Relaxed structures: F-43m SiC(110) on Fm-3m LiBr(110)

3 cells of SiC(110) on 2 of LiBr(110), with [1-1-2] along [001]; the film is strained by +2.1% and +2.1% in the plane and −0.5% along its normal. The learned potential PET-MAD placed the film on the substrate, for up to three pairs of terminations. DFT then relaxed up to 6 Å on each side of the interface, with the rest of the substrate held and the rest of the film rigid, and the same atoms of each slab alone.

The interface (20 Br, 36 C, 20 Li and 36 Si atoms), relaxed in r2SCAN+rVV10:
112
Lattice="0 5.4416 0 -7.6956 0 0 0 0 50.4" pbc="T T F"
Br -5.763 5.436 7.029
Br -1.915 5.436 7.029
Li -5.769 2.721 7.402
Li -1.921 2.721 7.402
Li -7.684 0.007 8.801
Li -3.836 0.007 8.801
Br -7.692 2.724 9.027
Br -3.844 2.724 9.027
Br -5.772 5.437 10.911
Br -1.925 5.437 10.911
Li -5.771 2.723 10.998
Li -1.923 2.723 10.998
Li -3.848 0 12.821
Li 0 0 12.821
Br -3.848 2.721 12.821
Br 0 2.721 12.821
Br -5.772 0 14.745
Br -1.924 0 14.745
Li -5.772 2.721 14.745
Li -1.924 2.721 14.745
Li -3.848 0 16.669
Li 0 0 16.669
Br -3.848 2.721 16.669
Br 0 2.721 16.669
Br -5.772 0 18.593
Br -1.924 0 18.593
Li -5.772 2.721 18.593
Li -1.924 2.721 18.593
Br -0.009 2.692 20.523
Li -3.797 0.026 20.563
Br -3.799 2.727 20.55
Li -0.047 5.409 20.579
Br -5.75 5.286 22.228
Li -5.749 2.448 22.319
Li -1.874 2.855 22.38
Br -1.904 0.151 22.514
Br -7.583 3.452 24.416
Br -4.4 1.92 24.605
Li -0.294 0.575 24.714
Li -5.074 4.33 24.689
C -7.186 1.105 26.629
C -2.05 2.952 26.717
C -4.615 4.779 26.663
Si -5.359 1.002 26.754
Si -0.257 2.759 26.783
Si -2.845 4.532 26.911
C -2.048 0.215 28.142
Si -0.137 0.177 28.109
C -4.636 2.027 28.138
Si -2.731 1.995 28.129
C -7.186 3.826 28.117
Si -5.286 3.815 28.118
C -7.205 1.084 29.68
Si -5.288 1.085 29.687
C -2.078 2.894 29.699
Si -0.158 2.891 29.684
C -4.64 4.718 29.685
Si -2.721 4.7 29.709
C -2.067 0.187 31.218
Si -0.148 0.179 31.211
C -4.636 2 31.213
Si -2.717 1.991 31.221
C -7.201 3.812 31.208
Si -5.282 3.807 31.213
C -7.202 1.09 32.748
Si -5.283 1.083 32.748
C -2.071 2.904 32.748
Si -0.153 2.896 32.748
C -4.636 4.718 32.748
Si -2.718 4.71 32.748
C -2.071 0.183 34.278
Si -0.153 0.176 34.278
C -4.636 1.997 34.278
Si -2.718 1.989 34.278
C -7.202 3.811 34.278
Si -5.283 3.803 34.278
C -7.202 1.09 35.809
Si -5.283 1.083 35.809
C -2.071 2.904 35.809
Si -0.153 2.896 35.809
C -4.636 4.718 35.809
Si -2.718 4.71 35.809
C -2.071 0.183 37.339
Si -0.153 0.176 37.339
C -4.636 1.997 37.339
Si -2.718 1.989 37.339
C -7.202 3.811 37.339
Si -5.283 3.803 37.339
C -7.2 1.094 38.867
Si -5.283 1.085 38.868
C -2.07 2.908 38.867
Si -0.152 2.899 38.868
C -4.635 4.722 38.867
Si -2.718 4.713 38.868
C -2.075 0.181 40.398
Si -0.156 0.174 40.374
C -4.641 1.995 40.398
Si -2.721 1.988 40.374
C -7.206 3.808 40.398
Si -5.286 3.802 40.374
C -7.183 1.117 41.947
C -2.053 2.931 41.947
C -4.618 4.745 41.947
Si -5.284 1.083 41.974
Si -0.154 2.897 41.974
Si -2.719 4.711 41.974
Si -2.849 1.805 43.184
Si -5.415 3.619 43.184
Si -0.284 5.433 43.184
C -2.032 0.238 43.399
C -4.597 2.052 43.399
C -7.162 3.866 43.399

The strained slab of F-43m SiC(110) alone (36 C and 36 Si atoms), relaxed in r2SCAN+rVV10:
72
Lattice="0 5.4416 0 -7.6956 0 0 0 0 30.24" pbc="T T F"
C -7.162 1.128 6.75
C -2.033 2.942 6.75
C -4.598 4.755 6.75
Si -5.401 0.899 6.953
Si -0.271 2.713 6.953
Si -2.836 4.527 6.953
C -2.05 0.197 8.209
Si -0.149 0.164 8.176
C -4.615 2.011 8.208
Si -2.714 1.978 8.176
C -7.18 3.825 8.208
Si -5.279 3.792 8.177
C -7.206 1.067 9.763
Si -5.287 1.061 9.774
C -2.076 2.88 9.763
Si -0.157 2.875 9.774
C -4.641 4.694 9.763
Si -2.722 4.688 9.774
C -2.069 0.171 11.292
Si -0.15 0.164 11.289
C -4.634 1.985 11.292
Si -2.715 1.978 11.289
C -7.199 3.799 11.292
Si -5.28 3.792 11.289
C -7.201 1.075 12.824
Si -5.283 1.068 12.824
C -2.071 2.889 12.824
Si -0.153 2.882 12.824
C -4.636 4.703 12.824
Si -2.718 4.696 12.824
C -2.071 0.169 14.355
Si -0.153 0.161 14.355
C -4.636 1.982 14.355
Si -2.718 1.975 14.355
C -7.201 3.796 14.355
Si -5.283 3.789 14.355
C -7.201 1.075 15.885
Si -5.283 1.068 15.885
C -2.071 2.889 15.885
Si -0.153 2.882 15.885
C -4.636 4.703 15.885
Si -2.718 4.696 15.885
C -2.071 0.169 17.415
Si -0.153 0.161 17.416
C -4.636 1.982 17.415
Si -2.718 1.975 17.416
C -7.201 3.796 17.415
Si -5.283 3.789 17.416
C -7.2 1.08 18.943
Si -5.283 1.071 18.944
C -2.07 2.894 18.943
Si -0.152 2.885 18.944
C -4.635 4.708 18.943
Si -2.717 4.699 18.944
C -2.075 0.167 20.475
Si -0.156 0.16 20.451
C -4.64 1.98 20.475
Si -2.721 1.974 20.451
C -7.205 3.794 20.475
Si -5.286 3.787 20.451
C -7.183 1.103 22.024
C -2.053 2.917 22.024
C -4.618 4.731 22.024
Si -5.284 1.069 22.051
Si -0.153 2.883 22.051
Si -2.719 4.697 22.051
Si -2.849 1.791 23.261
Si -5.414 3.605 23.261
Si -0.284 5.419 23.261
C -2.032 0.224 23.476
C -4.597 2.038 23.476
C -7.162 3.852 23.476
